Relaxed structures: Fm-3m PbSe(100) on Cm B4C(010)

4 cells of PbSe(100) on 2 of B4C(010), with [01-1] along [100]; the film is strained by +4.0% and −1.6% in the plane and −0.1% along its normal. The learned potential PET-MAD placed the film on the substrate, for up to three pairs of terminations. DFT then relaxed up to 6 Å on each side of the interface, with the rest of the substrate held and the rest of the film rigid, and the same atoms of each slab alone.

The strained slab of Fm-3m PbSe(100) alone (32 Pb and 32 Se atoms), relaxed in r2SCAN+rVV10:
64
Lattice="-4.2107 7.6664 0 -5.8719 -7.6664 0 0 0 34.56" pbc="T T F"
Pb -6.098 -6.889 6.609
Se -4.859 -4.084 6.586
Pb -8.204 -3.055 6.609
Pb -4.215 -1.139 6.609
Se -6.965 -0.251 6.586
Se -2.976 1.665 6.586
Pb -6.32 2.694 6.609
Se -5.082 5.499 6.586
Se -5.881 -6.935 9.492
Pb -4.964 -4.057 9.486
Se -7.986 -3.102 9.492
Se -3.997 -1.186 9.492
Pb -7.069 -0.224 9.486
Pb -3.081 1.693 9.486
Se -6.103 2.648 9.492
Pb -5.186 5.526 9.486
Pb -5.937 -6.921 12.675
Se -4.996 -4.046 12.675
Pb -8.043 -3.088 12.675
Pb -4.054 -1.171 12.675
Se -7.101 -0.213 12.675
Se -3.112 1.704 12.675
Pb -6.159 2.662 12.675
Se -5.218 5.537 12.675
Se -5.937 -6.921 15.745
Pb -4.996 -4.046 15.745
Se -8.043 -3.088 15.745
Se -4.054 -1.171 15.745
Pb -7.101 -0.213 15.745
Pb -3.112 1.704 15.745
Se -6.159 2.662 15.745
Pb -5.218 5.537 15.745
Pb -5.937 -6.921 18.815
Se -4.996 -4.046 18.815
Pb -8.043 -3.088 18.815
Pb -4.054 -1.171 18.815
Se -7.101 -0.213 18.815
Se -3.112 1.704 18.815
Pb -6.159 2.662 18.815
Se -5.218 5.537 18.815
Se -5.937 -6.921 21.885
Pb -4.996 -4.046 21.885
Se -8.043 -3.088 21.885
Se -4.054 -1.171 21.885
Pb -7.101 -0.213 21.885
Pb -3.112 1.704 21.885
Se -6.159 2.662 21.885
Pb -5.218 5.537 21.885
Pb -5.91 -6.931 25.072
Se -4.937 -4.061 25.067
Pb -8.016 -3.098 25.072
Pb -4.027 -1.181 25.072
Se -7.042 -0.228 25.067
Se -3.053 1.689 25.067
Pb -6.132 2.652 25.072
Se -5.159 5.522 25.067
Pb -5.148 -4.015 27.949
Pb -7.253 -0.182 27.949
Pb -3.264 1.735 27.949
Pb -5.37 5.568 27.949
Se -5.796 -6.958 27.974
Se -7.902 -3.125 27.974
Se -3.913 -1.208 27.974
Se -6.018 2.625 27.974

The interface (144 B, 36 C, 32 Pb and 32 Se atoms), relaxed in r2SCAN+rVV10:
244
Lattice="-4.2107 7.6664 0 -5.8719 -7.6664 0 0 0 53.76" pbc="T T F"
B -8.148 0.156 6.624
B -3.107 0.155 6.624
B -8.437 1.666 6.872
B -3.396 1.666 6.872
B -9.61 0.518 7.252
B -4.569 0.518 7.252
B -7.966 -1.323 7.365
B -2.925 -1.323 7.365
B -7.037 1.213 7.717
B -1.996 1.214 7.717
C -7.85 2.494 8.017
C -2.809 2.494 8.017
C -5.767 0.466 8.109
C -0.726 0.466 8.109
B -2.971 -3.769 8.173
C -3.822 -2.376 8.17
B -6.437 -1.01 8.162
B -1.396 -1.01 8.162
B -2.14 3.897 8.173
C -2.992 5.29 8.17
B -5.477 -2.452 8.282
B -4.647 5.214 8.282
B -6.482 -3.641 9.046
B -5.651 4.025 9.046
B -7.948 -1.131 9.118
B -2.907 -1.131 9.118
B -5.859 -6.654 9.467
B -5.028 1.012 9.467
B -8.519 1.953 9.457
B -3.478 1.953 9.457
B -7.951 -2.816 9.625
B -2.909 -2.816 9.625
B -6.482 -1.926 9.634
B -5.651 5.741 9.634
B -5.857 -4.936 9.988
B -8.549 0.205 10.004
B -3.508 0.205 10.004
B -5.026 2.73 9.988
B -5.878 -7.653 10.913
B -4.303 -4.74 10.909
C -5.764 -1.384 10.942
B -5.047 0.014 10.913
B -7.539 1.423 10.893
B -2.498 1.423 10.893
C -5.902 1.493 10.893
C -0.86 1.493 10.893
B -3.472 2.927 10.909
C -4.933 6.282 10.942
C -3.639 -3.299 10.952
B -4.714 -2.356 10.954
C -2.809 4.367 10.952
B -3.884 5.31 10.954
B -5.842 -4.933 11.812
B -8.553 0.189 11.82
B -3.511 0.189 11.82
B -5.011 2.734 11.812
B -5.833 -6.65 12.348
B -7.939 -2.817 12.271
B -2.897 -2.817 12.271
B -6.441 -1.911 12.285
B -5.003 1.016 12.348
B -8.547 1.923 12.334
B -3.506 1.923 12.334
B -5.611 5.756 12.285
B -6.447 -3.645 12.799
B -7.947 -1.1 12.807
B -2.906 -1.1 12.807
B -5.617 4.022 12.799
B -2.936 -3.835 13.707
B -5.445 -2.415 13.707
C -3.792 -2.328 13.707
B -6.409 -0.895 13.707
B -1.368 -0.895 13.707
C -5.735 0.557 13.707
C -0.693 0.557 13.707
B -6.824 1.486 13.707
B -1.782 1.486 13.707
C -7.887 2.435 13.707
C -2.846 2.435 13.707
B -2.106 3.832 13.707
B -4.614 5.252 13.707
C -2.962 5.339 13.707
B -6.447 -3.645 14.616
B -7.947 -1.1 14.608
B -2.906 -1.1 14.608
B -5.617 4.022 14.616
B -5.833 -6.65 15.067
B -7.939 -2.817 15.144
B -2.897 -2.817 15.144
B -6.441 -1.911 15.13
B -5.003 1.016 15.067
B -8.547 1.923 15.081
B -3.506 1.923 15.081
B -5.611 5.756 15.13
B -5.842 -4.933 15.603
B -8.553 0.189 15.595
B -3.511 0.189 15.595
B -5.011 2.734 15.603
B -4.304 -4.728 16.503
C -3.629 -3.277 16.503
B -4.718 -2.347 16.503
C -5.782 -1.398 16.503
B -5.042 -0.002 16.503
B 0 -0.002 16.503
B -7.55 1.418 16.503
B -2.509 1.418 16.503
C -5.897 1.506 16.503
C -0.856 1.506 16.503
B -3.473 2.938 16.503
C -2.799 4.39 16.503
B -3.888 5.319 16.503
C -4.951 6.268 16.503
B -5.842 -4.933 17.403
B -8.553 0.189 17.412
B -3.511 0.189 17.412
B -5.011 2.734 17.403
B -5.833 -6.65 17.94
B -7.939 -2.817 17.863
B -2.897 -2.817 17.863
B -6.441 -1.911 17.876
B -5.003 1.016 17.94
B -8.547 1.923 17.926
B -3.506 1.923 17.926
B -5.611 5.756 17.876
B -6.447 -3.645 18.39
B -7.947 -1.1 18.399
B -2.906 -1.1 18.399
B -5.617 4.022 18.39
B -7.972 -3.822 19.299
B -2.942 -3.825 19.302
B -5.432 -2.402 19.31
C -3.792 -2.327 19.303
B -6.405 -0.896 19.312
B -1.374 -0.913 19.306
C -0.703 0.525 19.273
C -5.757 0.553 19.257
B -6.843 1.483 19.282
B -1.783 1.47 19.296
C -7.888 2.447 19.286
C -2.819 2.451 19.265
B -4.619 5.25 19.314
C -2.958 5.337 19.321
B -6.429 -3.635 20.183
B -2.917 -1.101 20.218
B -5.635 4.039 20.21
B -7.933 -1.106 20.254
B -5.853 -6.685 20.613
B -4.994 1.045 20.561
B -8.539 1.883 20.641
B -3.531 1.94 20.584
B -7.905 -2.819 20.746
B -5.612 5.743 20.745
B -2.944 -2.82 20.758
B -6.378 -1.891 20.773
B -5.842 -4.987 21.037
B -3.55 0.212 21.134
B -4.989 2.743 21.112
B -8.573 0.188 21.23
B -5.07 0.093 22.019
B -7.501 1.442 22
B -2.573 1.408 21.954
C -5.882 1.516 21.982
C -0.946 1.47 22.005
B -4.375 -4.783 22.061
C -3.685 -3.337 22.095
B -0.064 0.012 22.084
B -3.49 2.862 22.073
C -4.883 6.204 22.149
C -5.734 -1.337 22.213
C -2.66 4.305 22.196
B -3.723 5.305 22.27
B -4.824 -2.509 22.609
B -6.031 -4.999 22.73
B -4.963 2.531 22.882
B -7.322 -3.425 23.148
B -2.718 -3.126 23.31
B -5.643 5.56 23.38
B -6.239 -2.035 23.563
B -5.82 -3.713 23.811
B -5.668 3.718 23.927
Pb -8.6 0.538 23.977
Se -4.693 5.134 25.165
Se -6.312 -1.162 25.401
Se -5.174 -4.547 25.555
Pb -3.344 -1.915 25.558
Pb -5.881 1.78 25.587
Se -3.093 1.044 25.692
Pb -2.058 3.687 25.838
Pb -3.054 1.041 28.615
Se -9.894 0.12 28.724
Se -5.982 2.059 28.724
Pb -4.908 -4.644 28.782
Se -7.845 -3.713 28.769
Se -3.799 -1.833 28.8
Pb -7.1 -0.778 28.778
Pb -5.163 5.016 28.806
Pb -5.766 -7.522 31.745
Se -4.824 -4.647 31.745
Pb -7.872 -3.689 31.745
Pb -3.883 -1.772 31.745
Se -6.93 -0.814 31.745
Se -2.941 1.103 31.745
Pb -5.988 2.061 31.745
Se -5.047 4.936 31.745
Se -5.766 -7.522 34.815
Pb -4.824 -4.647 34.815
Se -7.872 -3.689 34.815
Se -3.883 -1.772 34.815
Pb -6.93 -0.814 34.815
Pb -2.941 1.103 34.815
Se -5.988 2.061 34.815
Pb -5.047 4.936 34.815
Pb -5.766 -7.522 37.885
Se -4.824 -4.647 37.885
Pb -7.872 -3.689 37.885
Pb -3.883 -1.772 37.885
Se -6.93 -0.814 37.885
Se -2.941 1.103 37.885
Pb -5.988 2.061 37.885
Se -5.047 4.936 37.885
Se -5.766 -7.522 40.955
Pb -4.824 -4.647 40.955
Se -7.872 -3.689 40.955
Se -3.883 -1.772 40.955
Pb -6.93 -0.814 40.955
Pb -2.941 1.103 40.955
Se -5.988 2.061 40.955
Pb -5.047 4.936 40.955
Se -4.766 -4.663 44.137
Pb -7.844 -3.699 44.142
Pb -3.856 -1.783 44.142
Se -6.871 -0.829 44.137
Pb -9.95 0.134 44.142
Se -2.882 1.087 44.137
Pb -5.961 2.051 44.142
Se -4.988 4.921 44.137
Pb -4.977 -4.617 47.019
Se -7.731 -3.726 47.044
Se -3.742 -1.809 47.044
Pb -7.082 -0.783 47.019
Se -9.836 0.107 47.044
Pb -3.093 1.133 47.019
Se -5.847 2.024 47.044
Pb -5.199 4.966 47.019
